Relaxed structures from a DFT study of an O vacancy holding one H in amorphous Ga-Zn oxide (Ga:Zn = 5:1)

They can include metastable forms and reference structures, such as a clean host or a free molecule. Learned potentials proposed many of the starting structures, and made any amorphous part.

A periodic cell (Ga60HO101Zn12, charge +1), relaxed in r2SCAN:
174
Lattice="12.8299 0 0 0 12.8299 0 0 0 12.8299" pbc="T T T"
O 9.561 8.521 0.036
Ga 5.497 3.647 0.119
Ga 1.211 7.591 0.067
O 10.066 4.726 0.232
O 12.213 6.606 0.231
O 0.143 3.984 0.414
Ga 5.53 6.901 0.401
Ga 11.243 8.182 0.539
O 3.078 3.236 0.582
O 0.07 11.608 0.603
O 3.781 0.659 0.682
O 4.769 5.234 0.793
Ga 0.313 2.205 0.865
O 4.221 8.084 0.854
O 11.471 1.475 0.956
Ga 8.568 4.052 1.045
Ga 3.779 11.746 1.02
Ga 7.236 1.297 1.122
Ga 2.94 5.02 1.07
O 5.548 11.095 1.136
Ga 8.833 11.387 1.191
Ga 11.456 12.49 1.238
Ga 11.683 5.043 1.276
O 8.896 2.231 1.352
Ga 8.414 8.274 1.419
O 5.921 2.522 1.501
O 6.896 7.185 1.563
O 2.736 10.401 1.6
Ga 3.195 1.857 1.848
Zn 0.83 10.054 1.792
O 1.573 8 1.875
O 7.609 12.594 2.028
O 8.002 9.948 2.13
O 1.38 1.722 2.327
O 11.366 8.781 2.321
O 10.338 11.53 2.367
O 9.179 6.974 2.537
Zn 3.581 8.856 2.526
Zn 10.385 2.069 2.739
O 11.149 3.854 2.727
O 7.991 4.487 2.674
O 2.209 5.175 2.743
Ga 6.565 11.041 2.788
O 12.156 6.133 2.883
Ga 1.112 6.67 3.04
Ga 7.433 6.199 3.139
Zn 6.367 3.45 3.24
O 3.791 2.523 3.429
Ga 10.677 7.477 3.445
O 11.932 0.82 3.534
O 12.826 10.582 3.481
O 4.498 12.45 3.513
O 5.355 9.811 3.658
Ga 10.992 10.348 3.652
O 5.905 5.188 3.846
Ga 0.812 1.209 4.085
Zn 2.404 3.781 4.127
O 6.427 1.803 4.245
O 2.77 9.847 4.233
Ga 11.502 4.762 4.282
Ga 4.675 1.209 4.401
O 9.456 1.248 4.436
O 4.2 7.405 4.358
O 7.209 11.693 4.51
O 7.298 7.417 4.554
O 10.078 8.973 4.564
Ga 4.205 11.006 4.583
Ga 7.763 0.626 4.662
O 1.367 7.199 4.743
Ga 1.207 10.823 4.772
O 10.567 6.279 4.897
O 1.728 12.591 4.873
O 0.987 2.813 5.009
Ga 4.714 5.755 5.045
Ga 5.724 8.468 4.969
Ga 11.017 0.498 5.088
H 0.189 5.116 5.143
O 10.969 11.499 5.367
Ga 2.72 8.348 5.485
Ga 8.548 8.481 5.516
O 3.525 4.463 5.601
O 11.024 3.705 5.751
O 7.006 9.389 5.987
O 3.912 1.453 6.093
O 1.276 9.679 6.216
O 12.349 1.14 6.291
Ga 1.116 6.029 6.303
O 4.395 8.822 6.405
Ga 7.146 11.285 6.394
O 4.27 11.446 6.365
O 7.347 0.367 6.541
Ga 12.648 3.086 6.556
Ga 10.838 6.785 6.614
Zn 2.786 12.741 6.622
Ga 4.139 3.146 6.74
O 5.422 6.122 6.819
O 2.518 7.096 6.928
O 6.042 3.28 6.963
O 9.399 7.819 7.045
O 12.583 7.193 7.066
O 8.791 10.599 7.091
Ga 10.509 11.11 7.123
Ga 9.959 3.885 7.381
O 1.091 4.455 7.441
O 8.389 5.218 7.49
Ga 0.244 8.913 7.485
Ga 7.133 1.861 7.554
Ga 6.629 4.957 7.61
Ga 4.154 7.099 7.826
Ga 4.655 10.114 7.812
O 1.305 12.158 7.822
O 8.835 2.456 7.854
Ga 12.589 0.355 7.959
O 10.726 5.53 7.988
O 11.519 9.805 7.991
O 11.474 2.889 8.104
O 6.391 10.73 8.115
O 10.874 12.582 8.168
Ga 7.843 9.566 8.413
O 3.669 3.334 8.513
Ga 9.064 6.635 8.73
O 4.542 8.524 8.945
Zn 9.837 1.253 9.02
Ga 2.228 4.674 9.035
O 7.526 7.799 8.951
O 1.281 9.08 8.99
Ga 1.769 10.83 9.05
O 3.587 11.145 9.068
O 6.288 1.654 9.237
O 3.469 6.048 9.216
Zn 12.024 6.168 9.338
O 6.275 4.608 9.447
O 0.125 1.203 9.565
Ga 5.158 3.134 9.606
O 10.615 7.506 9.624
Ga 10.676 9.293 9.632
O 8.992 10.029 9.77
Zn 12.06 2.843 9.927
Zn 2.311 7.54 9.907
O 0.972 6.063 9.984
O 8.755 0.004 10.08
Zn 5.985 8.068 10.175
O 8.901 5.432 10.336
O 3.068 0.848 10.509
Ga 7.094 0.616 10.58
O 1.861 3.672 10.636
Ga 4.056 12.111 10.589
O 11.874 4.611 10.717
O 1.034 11.48 10.654
Ga 1.248 0.473 10.778
O 10.166 2.528 10.826
Ga 7.181 5.287 10.945
O 11.14 10.569 10.911
O 5.843 12.158 10.966
Ga 9.374 11.369 11.09
Ga 10.126 4.368 11.239
O 4.714 3 11.38
O 6.143 6.66 11.504
Ga 0.741 4.903 11.59
O 2.317 8.432 11.611
O 5.523 9.304 11.594
Ga 2.896 2.436 11.674
Ga 12.705 10.682 11.856
O 3.552 11.105 12.042
O 7.547 1.351 12.158
O 1.242 1.541 12.244
Ga 3.775 9.263 12.299
Ga 6.245 10.83 12.26
O 8.045 10.918 12.343
Zn 9.654 1.465 12.373
O 7.248 4.24 12.489
O 1.984 5.896 12.616
O 12.78 9.051 12.683
O 10.032 12.351 12.739

A periodic cell (Ga60HO101Zn12, charge +1), relaxed in HSE06:
174
Lattice="12.8299 0 0 0 12.8299 0 0 0 12.8299" pbc="T T T"
Ga 5.493 3.648 0.12
Ga 1.21 7.584 0.072
O 9.563 8.508 0.053
O 10.063 4.723 0.234
O 12.21 6.607 0.238
O 0.133 3.975 0.409
Ga 5.53 6.897 0.408
Ga 11.247 8.179 0.545
O 3.08 3.226 0.58
O 0.047 11.598 0.581
O 3.772 0.644 0.694
O 4.755 5.236 0.778
O 4.241 8.111 0.837
Ga 0.306 2.198 0.862
O 11.472 1.46 0.959
Ga 8.565 4.053 1.044
Ga 3.773 11.732 1.014
Ga 7.239 1.304 1.121
Ga 2.93 5.006 1.066
O 5.54 11.09 1.137
Ga 8.819 11.387 1.192
Ga 11.437 12.478 1.209
O 8.895 2.236 1.349
Ga 11.685 5.042 1.274
Ga 8.411 8.278 1.428
O 5.933 2.533 1.5
O 6.899 7.18 1.563
O 2.705 10.446 1.649
Ga 3.178 1.844 1.844
Zn 0.809 10.065 1.789
O 1.581 7.988 1.873
O 7.596 12.593 2.011
O 7.988 9.954 2.126
O 1.368 1.717 2.322
O 11.373 8.781 2.319
O 10.336 11.524 2.353
Zn 3.562 8.884 2.5
O 9.172 6.992 2.553
Zn 10.391 2.074 2.744
O 11.148 3.865 2.727
O 7.998 4.5 2.669
O 2.205 5.165 2.736
Ga 6.558 11.052 2.794
O 12.161 6.136 2.879
Ga 1.117 6.66 3.041
Ga 7.432 6.204 3.143
Zn 6.389 3.452 3.245
O 3.778 2.498 3.423
Ga 10.681 7.485 3.442
O 12.818 10.581 3.489
O 4.518 12.445 3.539
O 11.927 0.84 3.552
O 5.36 9.818 3.668
Ga 10.988 10.359 3.655
O 5.919 5.188 3.853
Ga 0.81 1.211 4.084
Zn 2.419 3.777 4.135
O 2.778 9.841 4.244
O 6.428 1.811 4.257
Ga 11.5 4.772 4.278
Ga 4.679 1.211 4.403
O 9.453 1.25 4.449
O 4.218 7.397 4.378
O 7.213 11.711 4.512
O 7.295 7.415 4.56
O 10.074 8.981 4.553
Ga 4.209 11 4.595
Ga 7.762 0.639 4.681
O 1.391 7.18 4.741
Ga 1.215 10.817 4.763
O 10.586 6.294 4.893
O 1.716 12.588 4.87
O 0.997 2.805 5.014
Ga 5.73 8.476 4.971
Ga 11.017 0.509 5.097
H 0.197 5.106 5.135
Ga 4.735 5.755 5.057
O 10.956 11.511 5.364
Ga 2.737 8.342 5.479
Ga 8.552 8.473 5.504
O 3.557 4.452 5.598
O 11.025 3.718 5.749
O 7.027 9.398 5.971
O 3.92 1.458 6.094
O 1.267 9.676 6.202
O 12.344 1.15 6.301
Ga 1.121 6.043 6.31
O 4.409 8.827 6.402
Ga 7.162 11.286 6.388
O 4.249 11.438 6.374
Ga 12.653 3.099 6.543
O 7.347 0.373 6.551
Ga 10.843 6.787 6.613
Zn 2.782 12.746 6.612
Ga 4.151 3.142 6.748
O 5.426 6.114 6.835
O 2.526 7.109 6.928
O 6.05 3.279 6.985
O 9.4 7.814 7.03
O 12.585 7.202 7.054
O 8.797 10.61 7.1
Ga 10.514 11.112 7.117
Ga 9.97 3.883 7.38
O 1.108 4.468 7.43
O 8.39 5.212 7.508
Ga 0.244 8.92 7.473
Ga 7.141 1.863 7.567
Ga 6.633 4.955 7.627
Ga 4.156 7.1 7.825
Ga 4.659 10.113 7.81
O 1.303 12.167 7.83
O 8.846 2.453 7.853
Ga 12.591 0.365 7.961
O 10.723 5.535 7.98
O 11.516 9.805 7.983
O 11.495 2.913 8.093
O 6.395 10.725 8.097
O 10.88 12.581 8.16
Ga 7.848 9.571 8.402
O 3.681 3.338 8.517
Ga 9.067 6.635 8.725
O 7.542 7.808 8.944
O 4.561 8.52 8.932
Zn 9.818 1.226 9.013
Ga 2.229 4.674 9.031
O 1.276 9.092 8.977
Ga 1.768 10.838 9.048
O 3.586 11.133 9.08
O 6.3 1.662 9.248
O 3.454 6.056 9.206
Zn 12.009 6.157 9.35
O 6.277 4.611 9.461
O 0.114 1.196 9.574
Ga 5.163 3.137 9.613
O 10.61 7.511 9.609
Ga 10.669 9.295 9.619
O 8.991 10.03 9.764
Zn 12.035 2.836 9.924
Zn 2.279 7.535 9.892
O 0.962 6.047 9.981
O 8.742 12.827 10.093
Zn 6.003 8.062 10.167
O 8.902 5.436 10.346
O 3.061 0.834 10.524
Ga 7.084 0.613 10.59
O 1.867 3.672 10.633
Ga 4.047 12.098 10.6
O 11.869 4.608 10.724
O 1.03 11.48 10.652
Ga 1.241 0.471 10.78
O 10.161 2.534 10.829
O 11.134 10.556 10.907
Ga 7.186 5.291 10.955
O 5.83 12.165 10.982
Ga 9.365 11.357 11.09
Ga 10.124 4.371 11.246
O 4.711 2.999 11.383
O 6.154 6.666 11.514
Ga 0.741 4.892 11.586
O 2.323 8.405 11.609
O 5.534 9.319 11.565
Ga 2.894 2.433 11.671
Ga 12.701 10.668 11.842
O 3.548 11.078 12.046
O 7.542 1.351 12.16
O 1.238 1.543 12.242
Ga 3.795 9.238 12.249
Ga 6.242 10.832 12.267
O 8.04 10.911 12.344
Zn 9.64 1.464 12.369
O 7.242 4.244 12.493
O 1.966 5.884 12.624
O 12.784 9.044 12.68
O 10.016 12.348 12.73

A periodic cell (Ga60HO101Zn12, charge -1), relaxed in r2SCAN:
174
Lattice="12.8299 0 0 0 12.8299 0 0 0 12.8299" pbc="T T T"
O 10.111 4.733 0.024
O 10.034 12.303 0.005
Ga 5.715 3.662 0.128
Ga 1.147 7.583 0.105
O 12.162 6.685 0.185
O 9.537 8.654 0.151
O 0.051 4.039 0.441
Ga 5.647 6.886 0.493
O 2.977 3.255 0.624
Ga 11.23 8.253 0.557
O 3.667 0.636 0.675
O 4.85 5.193 0.75
O 0.089 11.717 0.662
Ga 0.278 2.24 0.763
O 11.419 1.534 0.913
O 4.218 7.936 0.958
Ga 3.754 11.741 1.05
Ga 7.166 1.227 1.137
Ga 8.767 4.035 1.065
Ga 3.033 5.045 1.101
O 5.529 11.119 1.182
O 8.805 2.168 1.319
Ga 11.572 5.11 1.27
Ga 8.838 11.351 1.251
O 5.772 2.381 1.448
Ga 11.489 12.552 1.425
Ga 8.423 8.234 1.542
O 2.801 10.258 1.516
Ga 3.158 1.87 1.837
O 6.882 7.253 1.764
Zn 0.835 10.019 1.766
O 1.545 7.955 1.967
O 7.398 4.564 2.078
O 7.596 12.568 2.114
O 1.325 1.643 2.218
O 8.009 9.932 2.219
O 11.421 8.706 2.371
O 10.338 11.443 2.424
O 10.371 4.07 2.532
O 9.282 6.869 2.5
Zn 10.325 2.11 2.63
Zn 3.493 8.666 2.599
O 2.358 5.198 2.806
O 12.199 6.037 2.799
Ga 6.56 10.985 2.821
Zn 6.177 3.417 3.14
Ga 1.096 6.561 3.105
O 11.891 0.637 3.284
Ga 7.519 6.007 3.293
O 3.732 2.488 3.45
Ga 10.819 7.291 3.437
O 0.001 10.571 3.459
O 4.413 12.414 3.529
Ga 11.002 10.18 3.62
O 5.369 9.787 3.739
Ga 0.745 1.116 3.949
O 5.919 5.064 4.059
O 9.414 1.147 4.237
O 6.356 1.777 4.203
Zn 2.403 3.792 4.153
O 2.748 9.773 4.242
Ga 9.531 4.701 4.283
Ga 4.617 1.171 4.415
O 4.192 7.379 4.442
Ga 7.707 0.61 4.569
O 7.291 7.401 4.587
O 10.106 8.842 4.556
Ga 4.176 10.953 4.598
O 7.157 11.672 4.552
O 0.834 2.825 4.702
Ga 10.915 0.286 4.824
Ga 1.193 10.783 4.768
O 1.702 12.568 4.798
O 10.684 6.205 4.934
O 1.363 6.999 4.864
Ga 5.766 8.461 5.046
Ga 4.673 5.725 5.139
O 10.941 11.382 5.369
O 10.43 3.595 5.545
Ga 2.687 8.268 5.524
Ga 8.601 8.375 5.529
O 3.468 4.422 5.707
O 12.216 1.116 5.888
Ga 12.227 3.142 5.862
H 0.116 4.855 5.868
O 3.882 1.465 6.121
O 7.112 9.356 6.082
O 1.225 9.627 6.198
Ga 7.239 11.301 6.413
O 4.156 11.456 6.361
O 7.434 0.414 6.494
O 4.412 8.844 6.453
Ga 1.141 5.96 6.596
Ga 10.92 6.714 6.631
Zn 2.706 12.773 6.594
Ga 4.219 3.129 6.802
O 5.369 6.116 6.919
O 6.116 3.261 6.98
O 2.55 7.132 7.052
O 9.475 7.775 7.071
O 8.838 10.694 7.219
Ga 10.555 11.225 7.188
O 12.603 7.21 7.256
Ga 9.907 3.881 7.365
O 8.389 5.241 7.462
Ga 7.24 1.859 7.575
Ga 6.635 4.967 7.638
Ga 0.226 8.961 7.55
Ga 12.522 0.75 7.73
O 11.687 2.904 7.657
O 1.159 12.291 7.698
Ga 4.633 10.224 7.833
Ga 4.212 7.261 7.909
O 8.902 2.468 8.017
O 1.314 4.699 8.044
O 10.78 5.454 8.002
O 11.52 9.888 8.055
O 6.39 10.818 8.085
O 10.928 12.765 8.136
Ga 7.811 9.581 8.425
O 3.873 3.397 8.606
Ga 9.076 6.644 8.718
O 7.505 7.801 8.951
O 4.651 8.69 9
O 1.293 9.24 9.016
Ga 1.648 11.031 8.994
O 3.491 11.278 9.03
Zn 0.033 3.512 9.061
Zn 9.889 1.258 9.237
O 6.366 1.594 9.245
O 0.357 1.57 9.26
Ga 2.677 4.77 9.258
O 3.594 6.321 9.446
Zn 12.043 6.295 9.445
O 6.337 4.625 9.477
O 10.577 7.54 9.625
Ga 5.338 3.084 9.716
Ga 10.64 9.322 9.653
O 8.932 9.976 9.854
Zn 2.248 7.713 10.024
O 8.759 12.719 10.096
O 9.013 5.379 10.24
Zn 6.003 8.071 10.29
O 0.82 6.459 10.422
O 3.087 0.923 10.508
O 11.998 4.504 10.533
Ga 7.096 0.483 10.574
Ga 1.202 0.7 10.588
O 0.908 11.697 10.6
Ga 3.985 12.132 10.617
O 2.017 3.855 10.745
O 10.057 2.404 10.831
O 5.801 12.053 10.906
Ga 7.332 5.274 10.953
O 11.126 10.566 10.959
Ga 10.255 4.207 11.075
Ga 9.35 11.31 11.191
O 4.774 2.996 11.447
O 6.357 6.672 11.604
Ga 2.945 2.476 11.727
Ga 0.716 4.99 11.655
O 2.284 8.521 11.762
O 5.481 9.222 11.78
Ga 12.691 10.822 11.905
O 1.199 1.654 12.126
O 3.554 11.114 12.064
O 7.481 1.154 12.186
O 7.4 4.037 12.296
Ga 6.19 10.809 12.29
Zn 9.595 1.396 12.396
O 7.987 10.921 12.413
Ga 3.727 9.268 12.543
O 1.972 5.91 12.759
O 12.782 9.185 12.793

A periodic cell (Ga60HO101Zn12, charge -1), relaxed in HSE06:
174
Lattice="12.8299 0 0 0 12.8299 0 0 0 12.8299" pbc="T T T"
O 10.109 4.732 0.028
O 10.027 12.301 0.003
Ga 5.712 3.662 0.131
Ga 1.147 7.576 0.106
O 12.163 6.689 0.188
O 9.543 8.641 0.161
O 0.041 4.034 0.431
Ga 5.65 6.875 0.502
O 2.975 3.243 0.622
Ga 11.236 8.254 0.563
O 0.071 11.715 0.65
O 3.659 0.621 0.694
O 4.838 5.191 0.749
Ga 0.269 2.237 0.751
O 11.421 1.523 0.914
O 4.244 7.96 0.947
Ga 3.757 11.728 1.047
Ga 7.173 1.234 1.139
Ga 8.777 4.037 1.08
Ga 3.023 5.029 1.102
O 5.529 11.112 1.182
Ga 8.832 11.352 1.246
O 8.809 2.172 1.321
Ga 11.574 5.111 1.266
O 5.784 2.387 1.449
Ga 11.475 12.547 1.409
Ga 8.425 8.232 1.544
O 2.784 10.271 1.521
Ga 3.135 1.86 1.835
O 6.894 7.241 1.757
Zn 0.825 10.028 1.756
O 1.551 7.94 1.962
O 7.409 4.568 2.084
O 7.59 12.562 2.094
O 1.306 1.646 2.212
O 8.006 9.934 2.209
O 11.427 8.711 2.372
O 10.337 11.443 2.416
O 10.379 4.069 2.526
O 9.286 6.882 2.508
Zn 10.326 2.108 2.635
Zn 3.472 8.678 2.574
O 2.344 5.181 2.801
O 12.199 6.046 2.785
Ga 6.565 10.987 2.822
Zn 6.2 3.419 3.145
Ga 1.096 6.552 3.103
O 11.878 0.652 3.296
Ga 7.53 6.003 3.308
O 3.707 2.465 3.447
Ga 10.822 7.298 3.435
O -0.001 10.573 3.459
Ga 11.003 10.185 3.614
O 4.409 12.41 3.552
O 5.38 9.795 3.747
Ga 0.737 1.118 3.942
O 5.93 5.063 4.068
O 6.351 1.778 4.21
Zn 2.398 3.783 4.166
O 2.756 9.772 4.244
O 9.406 1.145 4.254
Ga 9.547 4.723 4.282
Ga 4.614 1.172 4.413
O 4.204 7.371 4.452
O 10.101 8.852 4.545
Ga 7.702 0.623 4.595
O 7.289 7.405 4.589
Ga 4.185 10.945 4.608
O 7.155 11.688 4.552
O 0.818 2.816 4.713
Ga 10.912 0.291 4.833
Ga 1.199 10.777 4.758
O 1.678 12.568 4.8
O 10.718 6.218 4.932
O 1.376 6.994 4.856
Ga 5.769 8.463 5.041
Ga 4.687 5.722 5.147
O 10.934 11.39 5.37
O 10.433 3.612 5.548
Ga 2.697 8.259 5.512
Ga 8.602 8.376 5.518
O 3.492 4.409 5.702
O 12.199 1.115 5.917
Ga 12.215 3.128 5.875
H 0.128 4.863 5.86
O 3.888 1.466 6.121
O 7.121 9.364 6.065
O 1.218 9.623 6.181
O 4.418 8.842 6.445
Ga 7.244 11.298 6.406
O 4.147 11.442 6.368
O 7.424 0.415 6.506
Ga 1.135 5.971 6.599
Ga 10.922 6.723 6.631
Zn 2.71 12.769 6.582
Ga 4.227 3.123 6.806
O 5.369 6.105 6.93
O 6.118 3.257 6.999
O 2.556 7.131 7.039
O 9.47 7.772 7.055
O 12.604 7.222 7.249
O 8.838 10.698 7.214
Ga 10.554 11.221 7.185
Ga 9.907 3.891 7.366
O 8.384 5.24 7.478
Ga 0.229 8.969 7.539
Ga 7.242 1.858 7.588
Ga 12.535 0.709 7.736
O 11.668 2.932 7.662
Ga 6.635 4.963 7.651
O 1.173 12.278 7.707
Ga 4.639 10.214 7.831
Ga 4.207 7.255 7.902
O 8.903 2.469 8.009
O 1.312 4.706 8.047
O 10.767 5.472 8
O 11.521 9.887 8.049
O 6.394 10.808 8.071
O 10.935 12.75 8.144
Ga 7.819 9.587 8.418
O 3.881 3.397 8.607
Ga 9.077 6.647 8.715
O 7.523 7.815 8.952
O 4.664 8.677 8.983
O 1.295 9.244 9.002
Ga 1.663 11.026 9.004
O 3.501 11.266 9.045
Zn 0.031 3.508 9.057
Zn 9.891 1.264 9.234
O 0.361 1.56 9.246
O 6.373 1.603 9.257
Ga 2.677 4.763 9.251
O 3.574 6.32 9.432
O 6.339 4.625 9.487
Zn 12.023 6.296 9.461
O 10.569 7.553 9.616
Ga 10.639 9.331 9.645
Ga 5.34 3.089 9.723
O 8.939 9.995 9.839
Zn 2.228 7.704 10.025
O 8.76 12.732 10.111
O 9.011 5.385 10.249
Zn 6.015 8.069 10.286
O 0.8 6.462 10.438
O 3.083 0.915 10.519
O 11.993 4.503 10.532
Ga 7.096 0.489 10.584
Ga 1.202 0.699 10.584
O 0.907 11.697 10.599
Ga 3.989 12.129 10.624
O 2.016 3.857 10.741
O 10.06 2.411 10.833
O 5.8 12.068 10.921
Ga 7.334 5.278 10.963
O 11.124 10.565 10.956
Ga 10.253 4.21 11.079
Ga 9.349 11.313 11.187
O 4.769 3 11.448
O 6.353 6.67 11.61
Ga 2.94 2.48 11.722
Ga 0.713 4.988 11.652
O 2.292 8.504 11.766
O 5.486 9.242 11.751
Ga 12.687 10.818 11.898
O 1.194 1.657 12.116
O 3.559 11.105 12.065
O 7.48 1.161 12.191
O 7.39 4.047 12.304
Ga 6.195 10.813 12.292
Zn 9.588 1.398 12.392
O 7.99 10.919 12.407
Ga 3.742 9.259 12.515
O 1.963 5.899 12.766
O 12.784 9.185 12.79

A periodic cell (Ga60HO101Zn12, charge +1), relaxed in r2SCAN:
174
Lattice="12.8299 0 0 0 12.8299 0 0 0 12.8299" pbc="T T T"
Ga 1.157 7.609 0.004
O 9.518 8.539 0.029
O 10.074 4.671 0.133
Ga 5.539 3.673 0.179
O 12.154 6.579 0.245
O 0.13 3.97 0.419
Ga 5.521 6.931 0.394
Ga 11.208 8.178 0.485
O 3.751 0.732 0.685
O 3.071 3.269 0.663
O 0.053 11.48 0.655
Ga 0.294 2.18 0.805
O 4.786 5.252 0.81
O 11.464 1.431 0.903
O 4.161 8.011 0.933
Ga 8.614 4.041 1.04
Ga 3.784 11.809 0.993
Ga 7.196 1.28 1.139
Ga 2.96 5.063 1.126
O 5.542 11.148 1.145
Ga 11.637 5.023 1.21
Ga 8.82 11.385 1.207
O 8.86 2.206 1.328
Ga 11.473 12.451 1.274
Ga 8.392 8.276 1.418
O 2.826 10.329 1.485
O 5.907 2.524 1.559
O 6.868 7.215 1.586
O 1.431 8.055 1.807
Zn 0.892 10.025 1.849
Ga 3.171 1.895 1.91
O 7.989 9.946 2.146
O 7.607 12.598 2.074
O 1.343 1.657 2.269
O 11.377 8.768 2.285
O 10.323 11.506 2.396
O 9.177 6.952 2.507
O 10.954 3.839 2.594
Zn 3.707 8.87 2.594
Zn 10.34 1.991 2.657
O 7.997 4.497 2.663
O 2.215 5.252 2.8
Ga 6.565 11.043 2.789
O 12.116 6.045 2.925
Ga 1.056 6.715 2.991
Ga 7.408 6.204 3.133
Zn 6.398 3.459 3.275
O 11.898 0.727 3.422
Ga 10.659 7.493 3.419
O 3.671 2.538 3.521
O 0.003 10.586 3.499
O 4.446 12.504 3.514
Ga 10.999 10.3 3.635
O 5.343 9.819 3.662
O 5.904 5.192 3.868
Ga 0.773 1.168 3.996
Ga 11.142 4.773 4.125
Zn 2.34 3.881 4.248
O 2.773 9.897 4.202
O 9.414 1.186 4.345
O 6.381 1.819 4.283
Ga 4.621 1.247 4.449
O 4.202 7.408 4.377
O 10.051 8.954 4.531
O 7.138 11.694 4.529
Ga 7.711 0.62 4.642
O 1.255 7.415 4.645
O 7.297 7.421 4.553
Ga 4.21 11.05 4.582
Ga 1.209 10.858 4.789
Ga 10.936 0.349 4.94
O 0.803 2.848 4.852
O 10.512 6.326 4.909
O 1.723 12.631 4.858
Ga 5.73 8.475 4.989
Ga 4.718 5.752 5.088
O 10.925 11.409 5.365
Ga 2.71 8.399 5.47
Ga 8.548 8.469 5.528
O 10.752 3.701 5.559
O 3.584 4.419 5.671
O 7.015 9.392 5.995
O 12.249 1.025 6.132
Ga 1.013 6.138 6.071
O 3.91 1.471 6.169
Ga 12.333 2.918 6.191
O 1.334 9.765 6.257
O 4.39 8.857 6.4
Ga 7.151 11.294 6.415
O 4.263 11.482 6.359
O 7.388 0.378 6.537
Ga 10.857 6.821 6.637
Zn 2.774 12.766 6.647
Ga 4.224 3.142 6.837
O 5.422 6.142 6.86
O 2.506 7.102 6.851
O 6.124 3.291 6.979
O 12.562 7.327 7.045
O 9.4 7.839 7.065
O 8.779 10.609 7.128
Ga 10.479 11.165 7.163
Ga 9.901 3.953 7.366
H 1.002 4.523 7.441
O 8.395 5.264 7.494
Ga 0.241 9.006 7.488
Ga 7.206 1.864 7.57
Ga 6.633 4.979 7.667
Ga 4.125 7.176 7.792
Ga 4.641 10.162 7.808
O 1.264 12.209 7.797
Ga 12.551 0.417 7.899
O 8.882 2.483 7.899
O 11.503 2.937 7.86
O 10.774 5.543 7.988
O 11.524 9.893 8.022
O 6.384 10.75 8.117
O 1.29 3.905 8.154
O 10.847 12.662 8.162
Ga 7.823 9.564 8.441
O 3.888 3.377 8.637
Ga 9.072 6.668 8.759
O 4.539 8.589 8.934
O 7.498 7.797 8.978
O 1.274 9.14 9.002
Ga 1.738 10.896 9.046
O 3.555 11.21 9.027
Zn 9.888 1.322 9.159
O 6.366 1.607 9.251
Ga 2.56 4.658 9.306
O 3.535 6.185 9.283
Zn 12.644 3.225 9.381
Zn 12.056 6.249 9.416
O 0.134 1.32 9.463
O 6.367 4.602 9.511
O 10.626 7.543 9.623
Ga 10.684 9.332 9.641
Ga 5.332 3.083 9.732
O 8.972 9.999 9.803
Zn 2.293 7.632 9.935
O 0.985 6.152 10.133
O 8.774 12.791 10.097
Zn 5.912 8.075 10.212
O 8.977 5.433 10.33
O 3.085 0.881 10.496
Ga 7.117 0.536 10.59
O 11.947 4.535 10.634
O 0.999 11.562 10.637
Ga 4.047 12.13 10.563
Ga 1.23 0.567 10.684
O 10.02 2.461 10.808
O 2.019 3.714 10.828
O 11.133 10.637 10.89
O 5.842 12.087 10.916
Ga 7.276 5.319 10.992
Ga 10.198 4.247 11.142
Ga 9.36 11.343 11.122
O 4.787 2.945 11.473
O 6.193 6.672 11.524
Ga 0.76 4.909 11.643
O 2.317 8.496 11.65
O 5.456 9.245 11.726
Ga 2.978 2.354 11.805
Ga 12.707 10.681 11.834
O 3.556 11.166 12.033
O 7.479 1.285 12.182
O 1.262 1.509 12.232
Ga 6.213 10.803 12.26
Zn 9.614 1.418 12.366
O 12.67 8.955 12.436
O 8.011 10.917 12.365
O 7.273 4.249 12.518
Ga 3.693 9.325 12.484
O 1.963 5.923 12.699
O 10.02 12.314 12.782
